Relaxed structures from a DFT study of Ga on W's site at the stacking fault on (110) in WSi2 (I4/mmm)

They can include metastable forms and reference structures, such as a clean host or a free molecule. Learned potentials proposed many of the starting structures, and made any amorphous part.

A guest at one site (GaSi88W43), relaxed in r2SCAN:
132
Lattice="9.0289 0 0 4.4602 7.8503 0 -2.2572 0 24.9182" pbc="T T T"
Si 1.113 0.648 1.163
Si 5.629 0.648 1.164
W 3.372 1.963 1.165
W 7.887 1.962 1.166
Si 5.631 3.277 1.164
Si 10.144 3.277 1.164
Si 3.344 4.574 1.164
Si 7.859 4.574 1.164
W 5.602 5.888 1.166
W 10.116 5.888 1.168
Si 7.861 7.202 1.164
Si 12.374 7.202 1.164
W -0.002 0 3.435
W 4.515 0 3.435
Si 2.259 1.315 3.425
Si 6.773 1.314 3.431
Si 4.485 2.61 3.426
Si 8.999 2.611 3.432
W 2.229 3.925 3.435
W 6.746 3.925 3.434
Si 4.488 5.24 3.431
Si 9.004 5.24 3.436
Si 6.716 6.535 3.431
Si 11.229 6.535 3.436
Si 1.104 0.643 5.687
Si 5.631 0.645 5.697
W 3.372 1.963 5.698
W 7.886 1.962 5.705
Si 5.64 3.282 5.687
Si 10.142 3.28 5.696
Si 3.344 4.574 5.693
Si 7.857 4.572 5.712
W 5.602 5.888 5.702
W 10.117 5.887 5.72
Si 7.86 7.202 5.693
Si 12.375 7.203 5.712
Si 2.225 1.304 7.914
Si 4.517 2.621 7.911
W 4.53 0.002 7.971
Si 6.782 1.306 7.974
Si 8.991 2.618 7.974
W 2.214 3.923 7.97
W 6.739 3.928 7.966
Si 4.481 5.237 7.968
Si 8.994 5.231 7.98
Si 6.723 6.539 7.968
Si 11.239 6.544 7.98
W 4.464 7.846 7.965
Ga 3.374 1.958 10.039
W 7.886 1.963 10.247
Si 3.36 4.555 10.232
W 5.602 5.887 10.228
W 10.117 5.888 10.242
Si 7.846 7.218 10.233
Si 1.146 0.64 10.278
Si 5.708 0.602 10.264
Si 1.036 3.321 10.264
Si 5.598 3.285 10.28
Si 7.865 4.585 10.252
Si 3.34 7.19 10.251
Si 3.383 0.675 12.446
Si 3.363 3.248 12.446
Si 7.922 0.619 12.482
W 1.101 1.948 12.501
W 5.644 1.977 12.502
Si 7.852 3.306 12.482
Si 5.627 4.565 12.494
Si 10.14 4.573 12.503
W 3.34 5.877 12.497
W 7.864 5.898 12.497
Si 5.579 7.211 12.494
Si 10.094 7.202 12.504
W 2.253 0.005 14.74
Si -0.008 1.323 14.746
Si 4.518 1.308 14.741
Si 2.227 2.617 14.741
Si 6.754 2.603 14.746
W 4.493 3.922 14.739
W 8.997 3.933 14.747
Si 2.235 5.234 14.747
Si 6.746 5.24 14.748
Si 4.459 6.537 14.748
Si 8.971 6.543 14.748
W 11.238 7.843 14.748
Si -1.144 0.645 17.015
Si 3.368 0.648 17.011
W 1.115 1.963 17.008
W 5.63 1.963 17.008
Si 3.377 3.278 17.011
Si 7.89 3.28 17.015
Si 1.086 4.572 17.016
Si 5.598 4.572 17.012
W 3.346 5.886 17.013
W 7.859 5.889 17.013
Si 5.607 7.204 17.012
Si 10.119 7.203 17.016
W 2.257 0.001 19.281
W 6.772 0 19.28
Si 0.003 1.315 19.279
Si 4.516 1.315 19.279
Si 2.229 2.611 19.279
Si 6.743 2.61 19.279
W 4.488 3.924 19.281
W 9.002 3.926 19.28
Si 2.232 5.239 19.28
Si 6.746 5.24 19.28
Si 4.459 6.536 19.28
Si 8.973 6.536 19.281
Si -1.143 0.649 21.547
Si 3.371 0.649 21.547
W 1.115 1.963 21.548
W 5.63 1.962 21.548
Si 3.374 3.277 21.547
Si 7.888 3.277 21.547
Si 1.087 4.574 21.548
Si 5.601 4.574 21.547
W 3.345 5.888 21.548
W 7.86 5.888 21.548
Si 5.604 7.202 21.548
Si 10.118 7.202 21.547
W 2.257 0 23.816
W 6.771 0 23.816
Si 0.001 1.315 23.815
Si 4.515 1.314 23.815
Si 2.229 2.611 23.814
Si 6.743 2.611 23.815
W 4.487 3.925 23.816
W 9.002 3.925 23.815
Si 2.231 5.239 23.815
Si 6.746 5.24 23.815
Si 4.459 6.536 23.815
Si 8.973 6.536 23.815

A guest at one site (GaSi88W43), relaxed in r2SCAN:
132
Lattice="9.0289 0 0 4.4602 7.8503 0 -2.2572 0 24.9182" pbc="T T T"
Si 1.118 0.651 1.139
Si 12.371 7.2 1.139
Si 5.627 0.649 1.153
W 3.376 1.965 1.163
W 7.885 1.966 1.168
Si 5.632 3.278 1.159
Si 10.145 3.278 1.153
Si 3.344 4.573 1.153
Si 7.857 4.573 1.158
W 5.604 5.885 1.167
W 10.113 5.885 1.163
Si 7.862 7.201 1.154
W 0 0 3.401
W 4.515 0 3.435
Si 2.27 1.321 3.396
Si 6.768 1.314 3.419
Si 4.487 2.612 3.433
Si 9.002 2.615 3.418
W 2.23 3.925 3.436
Si 4.486 5.236 3.417
Si 9.002 5.239 3.433
Si 6.721 6.536 3.419
Si 11.219 6.53 3.396
W 6.744 3.925 3.472
Si 1.144 0.669 5.552
Si 12.345 7.182 5.553
Si 5.621 0.654 5.702
W 7.897 1.946 5.721
W 3.363 1.955 5.707
Si 5.624 3.272 5.715
Si 10.142 3.285 5.698
Si 3.347 4.565 5.698
Si 7.865 4.578 5.715
W 5.592 5.905 5.721
W 10.125 5.895 5.707
Si 7.868 7.196 5.702
Ga 4.461 7.849 7.714
W 4.515 0 8.003
Si 2.262 1.323 7.987
Si 6.747 1.353 8.004
Si 4.478 2.615 7.988
Si 8.99 2.655 8.006
W 2.23 3.925 7.977
W 6.745 3.925 8.007
Si 4.499 5.195 8.007
Si 9.012 5.235 7.988
Si 6.743 6.496 8.003
Si 11.228 6.527 7.986
W 3.348 1.948 10.248
W 10.143 5.902 10.249
Si 1.091 0.646 10.293
Si 5.664 0.648 10.266
W 7.911 1.971 10.259
Si 1.097 3.278 10.271
Si 5.576 3.279 10.257
Si 3.364 4.571 10.272
Si 7.914 4.571 10.258
W 5.579 5.88 10.258
Si 3.37 7.204 10.293
Si 7.826 7.201 10.266
Si 3.396 0.643 12.488
Si 7.909 0.647 12.502
W 1.11 1.969 12.499
W 5.622 1.962 12.484
Si 3.343 3.278 12.492
Si 7.852 3.282 12.489
Si 5.638 4.568 12.488
Si 10.146 4.572 12.492
W 3.35 5.88 12.499
W 7.866 5.888 12.484
Si 5.58 7.203 12.502
Si 10.092 7.208 12.489
W 6.768 0.001 14.738
Si 4.514 1.313 14.748
Si 6.741 2.613 14.747
W 4.489 3.925 14.735
W 9 3.925 14.736
Si 6.748 5.237 14.748
Si 8.973 6.537 14.747
W 6.72 7.849 14.738
Si 0.003 1.311 14.752
Si 2.229 2.613 14.75
Si 2.23 5.237 14.75
Si 4.456 6.539 14.752
Si -1.146 0.647 17.016
Si 3.369 0.647 17.016
W 1.115 1.963 17.007
W 5.629 1.962 17.006
Si 3.377 3.279 17.015
Si 7.891 3.279 17.014
Si 1.083 4.572 17.015
Si 5.598 4.571 17.014
W 3.345 5.888 17.006
W 7.859 5.888 17.006
Si 5.606 7.204 17.016
Si 10.12 7.203 17.016
W 2.257 0 19.277
W 6.772 0 19.276
Si 0.002 1.315 19.278
Si 4.517 1.315 19.279
Si 2.228 2.611 19.279
Si 6.742 2.61 19.279
W 4.487 3.926 19.276
W 9.002 3.925 19.277
Si 2.232 5.24 19.279
Si 6.747 5.24 19.278
Si 4.458 6.535 19.279
Si 8.972 6.535 19.279
Si -1.143 0.648 21.542
Si 3.371 0.649 21.543
W 1.115 1.963 21.545
W 5.63 1.962 21.544
Si 3.374 3.277 21.544
Si 7.888 3.277 21.543
Si 1.087 4.574 21.543
Si 5.601 4.573 21.543
W 3.345 5.888 21.545
W 7.859 5.887 21.545
Si 5.603 7.202 21.543
Si 10.117 7.202 21.543
W 2.257 0 23.813
W 6.771 0 23.812
Si 0.003 1.315 23.805
Si 4.515 1.315 23.807
Si 2.231 2.612 23.807
Si 6.743 2.612 23.807
W 4.487 3.925 23.814
W 9.002 3.925 23.814
Si 2.232 5.239 23.807
Si 6.744 5.238 23.807
Si 4.459 6.535 23.807
Si 8.971 6.535 23.805

A guest at one site (GaSi88W43), relaxed in r2SCAN:
132
Lattice="9.0289 0 0 4.4602 7.8503 0 -2.2572 0 24.9182" pbc="T T T"
Si 1.111 0.647 1.141
Si 5.631 0.65 1.147
W 3.372 1.962 1.139
Si 5.633 3.278 1.141
Si 10.142 3.275 1.147
Si 3.347 4.575 1.147
Si 7.857 7.201 1.147
W 7.886 1.963 1.165
Si 7.858 4.573 1.157
W 5.602 5.888 1.165
W 10.116 5.888 1.202
Si 12.376 7.202 1.158
Si 2.255 1.312 3.34
Si 4.489 2.613 3.34
W 0.017 0.011 3.438
W 4.509 0.008 3.447
Si 6.773 1.31 3.422
Si 9 2.616 3.422
W 2.234 3.918 3.447
W 6.728 3.915 3.437
Si 4.485 5.242 3.423
Si 8.99 5.232 3.438
Si 6.719 6.533 3.423
Si 11.242 6.543 3.438
Si 1.09 0.635 5.712
Si 5.667 0.597 5.71
Ga 3.373 1.962 5.684
W 7.887 1.963 5.716
Si 5.655 3.29 5.712
Si 10.107 3.328 5.71
Si 3.318 4.633 5.711
Si 7.852 4.57 5.705
W 5.602 5.888 5.713
W 10.117 5.888 5.716
Si 7.887 7.142 5.711
Si 12.382 7.205 5.705
W 0.014 0.007 7.985
W 4.51 0.005 7.984
Si 6.775 1.306 7.993
Si 9 2.619 7.993
W 2.235 3.92 7.984
W 6.731 3.919 7.985
Si 4.485 5.239 7.994
Si 8.988 5.231 7.981
Si 6.72 6.536 7.994
Si 11.246 6.544 7.981
Si 2.262 1.313 8.058
Si 4.483 2.612 8.058
W 7.887 1.963 10.239
W 5.603 5.888 10.248
W 10.118 5.888 10.205
Si 1.133 0.643 10.262
Si 5.661 0.646 10.259
W 3.373 1.963 10.267
Si 1.085 3.28 10.259
Si 5.613 3.282 10.262
Si 3.377 4.573 10.261
Si 7.879 4.569 10.251
Si 3.327 7.206 10.251
Si 7.83 7.203 10.26
Si 3.401 0.643 12.49
Si 7.911 0.647 12.482
W 1.113 1.967 12.478
W 5.631 1.958 12.479
Si 3.344 3.283 12.49
Si 7.863 3.279 12.483
Si 5.629 4.569 12.489
Si 10.138 4.578 12.48
W 3.34 5.892 12.479
W 7.864 5.883 12.478
Si 5.576 7.207 12.489
Si 10.095 7.198 12.48
W 2.257 0 14.73
W 6.772 -0.001 14.732
Si 0.001 1.313 14.742
Si 4.517 1.311 14.743
Si 2.227 2.613 14.742
Si 6.743 2.612 14.742
W 4.487 3.925 14.731
W 9.001 3.925 14.732
Si 2.232 5.237 14.742
Si 6.746 5.237 14.744
Si 4.458 6.538 14.743
Si 8.972 6.538 14.742
Si -1.147 0.646 17.009
Si 3.367 0.646 17.01
W 1.115 1.962 17
W 5.629 1.963 17.001
Si 3.377 3.279 17.01
Si 7.892 3.279 17.009
Si 1.083 4.571 17.01
Si 5.598 4.572 17.01
W 3.345 5.887 17.001
W 7.859 5.888 16.999
Si 5.607 7.204 17.01
Si 10.121 7.204 17.009
W 2.257 0 19.272
W 6.771 0 19.273
Si 0.002 1.315 19.273
Si 4.517 1.315 19.273
Si 2.228 2.61 19.273
Si 6.742 2.61 19.273
W 4.488 3.925 19.273
W 9.002 3.925 19.272
Si 2.232 5.24 19.273
Si 6.747 5.241 19.274
Si 4.458 6.535 19.273
Si 8.972 6.535 19.274
Si -1.145 0.648 21.537
Si 3.371 0.647 21.538
W 1.115 1.963 21.543
W 5.629 1.963 21.544
Si 3.374 3.278 21.537
Si 7.888 3.278 21.538
Si 1.086 4.574 21.538
Si 5.602 4.574 21.539
W 3.345 5.888 21.544
W 7.86 5.888 21.544
Si 5.604 7.202 21.538
Si 10.117 7.202 21.539
Si -0.001 1.313 23.793
Si 4.516 1.314 23.803
Si 2.23 2.612 23.793
Si 6.743 2.611 23.802
W 4.489 3.926 23.814
W 8.999 3.929 23.816
Si 2.231 5.24 23.803
Si 6.747 5.241 23.807
Si 4.458 6.536 23.803
Si 8.972 6.535 23.807
W 6.719 7.847 23.815
W 11.229 7.849 23.814

A guest at one site (GaSi88W43), relaxed in r2SCAN:
132
Lattice="9.0289 0 0 4.4602 7.8503 0 -2.2572 0 24.9182" pbc="T T T"
Ga 3.372 1.963 1.144
Si 1.093 0.636 1.168
Si 5.667 0.598 1.17
W 7.887 1.963 1.169
Si 5.652 3.289 1.168
Si 10.106 3.327 1.169
Si 3.32 4.632 1.169
Si 7.856 4.572 1.167
W 5.603 5.888 1.169
W 10.117 5.888 1.171
Si 7.885 7.143 1.17
Si 12.378 7.203 1.167
W 0.02 0.011 3.441
W 4.513 0.004 3.44
W 2.233 3.921 3.44
W 6.726 3.914 3.441
Si 8.99 5.232 3.439
Si 11.244 6.543 3.439
Si 2.263 1.317 3.527
Si 6.773 1.309 3.454
Si 4.482 2.608 3.527
Si 9 2.615 3.454
Si 4.485 5.242 3.454
Si 6.72 6.533 3.454
Si 1.109 0.645 5.73
Si 5.628 0.649 5.727
W 3.373 1.963 5.745
W 7.887 1.963 5.718
Si 5.636 3.279 5.73
Si 10.146 3.276 5.727
Si 3.345 4.572 5.727
Si 7.854 4.57 5.716
W 5.603 5.888 5.718
W 10.117 5.888 5.684
Si 7.861 7.203 5.727
Si 12.381 7.205 5.716
W -0.001 -0.001 7.986
Si 2.257 1.311 8.001
Si 6.774 1.311 7.991
Si 4.488 2.615 8
Si 9 2.614 7.991
W 2.228 3.929 7.985
W 6.746 3.926 7.986
Si 4.49 5.237 7.991
Si 9.005 5.238 7.986
Si 6.716 6.538 7.991
Si 11.229 6.538 7.985
W 8.977 7.847 7.985
W 3.373 1.963 10.24
W 7.887 1.963 10.239
Si 1.09 3.28 10.25
Si 7.885 4.572 10.248
W 5.602 5.888 10.24
W 10.118 5.888 10.239
Si 3.32 7.203 10.249
Si 7.835 7.204 10.25
Si 1.138 0.645 10.251
Si 5.654 0.646 10.25
Si 5.607 3.279 10.252
Si 3.369 4.572 10.251
Si 3.396 0.646 12.476
Si 7.911 0.646 12.474
W 1.114 1.962 12.475
W 5.629 1.962 12.477
Si 3.347 3.278 12.475
Si 7.862 3.279 12.474
Si 5.627 4.572 12.475
Si 10.141 4.571 12.474
W 3.345 5.887 12.477
W 7.859 5.888 12.475
Si 5.578 7.204 12.475
Si 10.091 7.204 12.474
W 2.257 0 14.728
Si 0.002 1.312 14.733
Si 4.516 1.312 14.733
Si 2.227 2.613 14.732
Si 6.742 2.613 14.733
W 4.487 3.925 14.729
W 9.002 3.924 14.727
Si 2.231 5.237 14.733
Si 6.747 5.237 14.734
Si 4.458 6.538 14.733
Si 8.971 6.537 14.733
W 11.231 7.849 14.729
Si -1.148 0.646 16.997
Si 3.367 0.645 16.999
W 1.115 1.962 16.997
W 5.629 1.962 16.998
Si 3.377 3.279 16.997
Si 7.891 3.28 16.998
Si 1.082 4.572 16.999
Si 5.599 4.572 17
W 3.345 5.888 16.998
W 7.859 5.887 16.998
Si 5.607 7.204 16.999
Si 10.12 7.203 16.999
Si 0 1.314 19.252
Si 4.517 1.315 19.263
Si 2.23 2.611 19.252
Si 6.742 2.611 19.263
W 4.49 3.927 19.271
W 8.999 3.929 19.272
Si 2.232 5.241 19.263
Si 6.748 5.241 19.267
Si 4.458 6.535 19.263
Si 8.971 6.535 19.267
W 6.719 7.847 19.272
W 11.23 7.849 19.271
Si -1.146 0.647 21.519
Si 3.373 0.65 21.526
W 1.115 1.963 21.512
W 5.629 1.963 21.541
Si 3.376 3.279 21.519
Si 7.885 3.275 21.526
Si 1.089 4.575 21.525
Si 5.6 4.573 21.536
W 3.345 5.888 21.541
Si 5.6 7.201 21.526
Si 10.119 7.203 21.537
W 7.859 5.888 21.577
Si 0 1.314 23.715
Si 2.23 2.612 23.715
W 2.253 0.007 23.82
W 6.79 0.011 23.814
Si 4.515 1.309 23.8
Si 6.744 2.616 23.8
W 4.469 3.915 23.814
W 9.005 3.919 23.82
Si 2.226 5.242 23.8
Si 6.733 5.233 23.816
Si 4.464 6.534 23.8
Si 8.986 6.544 23.816

A guest at one site (GaSi88W43), relaxed in r2SCAN:
132
Lattice="9.0289 0 0 4.4602 7.8503 0 -2.2572 0 24.9182" pbc="T T T"
Si 1.115 0.653 1.183
W 3.375 1.957 1.166
W 7.868 1.952 1.17
Si 5.626 3.279 1.184
Si 10.132 3.269 1.167
Si 3.357 4.581 1.167
Si 7.863 4.571 1.183
W 5.621 5.898 1.17
W 10.114 5.893 1.166
Si 12.375 7.197 1.184
Si 5.627 0.647 1.262
Si 7.862 7.203 1.262
W 0 0 3.443
Si 8.998 2.609 3.447
W 2.23 3.925 3.408
W 6.745 3.925 3.444
Si 4.491 5.241 3.447
W 4.515 0 3.472
Si 2.257 1.312 3.457
Si 6.776 1.316 3.463
Si 4.488 2.611 3.458
Si 9.001 5.239 3.457
Si 6.714 6.534 3.463
Si 11.232 6.538 3.458
Si 1.111 0.647 5.72
Si 5.627 0.647 5.73
W 3.37 1.967 5.715
W 7.889 1.964 5.716
Si 5.634 3.279 5.72
Si 10.15 3.28 5.715
Si 3.339 4.571 5.715
Si 7.856 4.571 5.72
W 5.601 5.887 5.716
W 10.12 5.884 5.715
Si 7.863 7.203 5.73
Si 12.379 7.204 5.72
W 0 0.001 7.986
W 4.514 0 7.987
Si 2.26 1.313 7.986
Si 6.775 1.313 7.987
Si 4.485 2.614 7.985
Si 9.001 2.614 7.985
W 2.23 3.926 7.985
W 6.745 3.926 7.985
Si 4.489 5.237 7.984
Si 9.005 5.237 7.986
Si 6.715 6.538 7.986
Si 11.23 6.538 7.985
Si 1.141 0.647 10.244
Si 5.654 0.646 10.245
W 3.373 1.963 10.239
W 7.887 1.963 10.238
Si 1.091 3.279 10.243
Si 5.605 3.279 10.244
Si 3.369 4.571 10.244
Si 7.885 4.572 10.244
W 5.602 5.888 10.237
W 10.117 5.888 10.239
Si 3.32 7.204 10.244
Si 7.835 7.204 10.245
Si 3.397 0.646 12.468
Si 7.911 0.647 12.468
W 1.115 1.962 12.473
W 5.63 1.963 12.476
Si 3.347 3.279 12.469
Si 7.862 3.279 12.469
Si 5.627 4.572 12.469
Si 10.141 4.571 12.469
W 3.345 5.887 12.475
W 7.859 5.888 12.474
Si 5.577 7.204 12.468
Si 10.091 7.204 12.469
W 2.257 0 14.726
W 6.771 -0.001 14.727
Si 0.002 1.313 14.727
Si 4.517 1.312 14.726
Si 2.227 2.613 14.727
Si 6.743 2.613 14.728
W 4.487 3.925 14.727
W 9.002 3.925 14.728
Si 2.231 5.236 14.728
Si 6.747 5.237 14.728
Si 4.457 6.537 14.726
Si 8.972 6.537 14.727
Si -1.147 0.647 16.993
Si 3.369 0.647 16.983
W 1.112 1.966 16.998
W 5.631 1.964 16.997
Si 3.376 3.279 16.993
Si 7.892 3.28 16.998
Si 1.082 4.571 16.998
Si 5.598 4.571 16.993
W 3.343 5.886 16.997
W 7.861 5.884 16.998
Si 5.605 7.203 16.983
Si 10.121 7.204 16.993
W 2.257 0 19.241
W 6.771 0 19.27
Si 0 1.313 19.255
Si 4.518 1.316 19.25
Si 2.231 2.611 19.255
Si 6.741 2.61 19.266
W 4.487 3.925 19.269
W 9.001 3.925 19.305
Si 2.234 5.241 19.266
Si 6.743 5.239 19.255
Si 4.456 6.534 19.25
Si 8.975 6.538 19.255
Si 3.369 0.648 21.451
Si -1.143 0.654 21.529
W 1.118 1.958 21.547
W 5.611 1.952 21.543
Si 3.368 3.279 21.53
Si 7.875 3.27 21.546
Si 1.099 4.581 21.546
Si 5.606 4.571 21.529
W 3.363 5.899 21.543
W 7.856 5.893 21.547
Si 5.605 7.203 21.451
Si 10.117 7.197 21.53
Ga 2.257 0 23.816
W 6.772 0 23.816
Si 4.537 1.327 23.816
Si -0.038 1.364 23.816
Si 6.741 2.61 23.815
Si 2.204 2.669 23.815
W 4.487 3.925 23.816
W 9.002 3.925 23.816
Si 2.234 5.241 23.816
Si 6.77 5.181 23.816
Si 4.438 6.524 23.815
Si 9.012 6.486 23.816
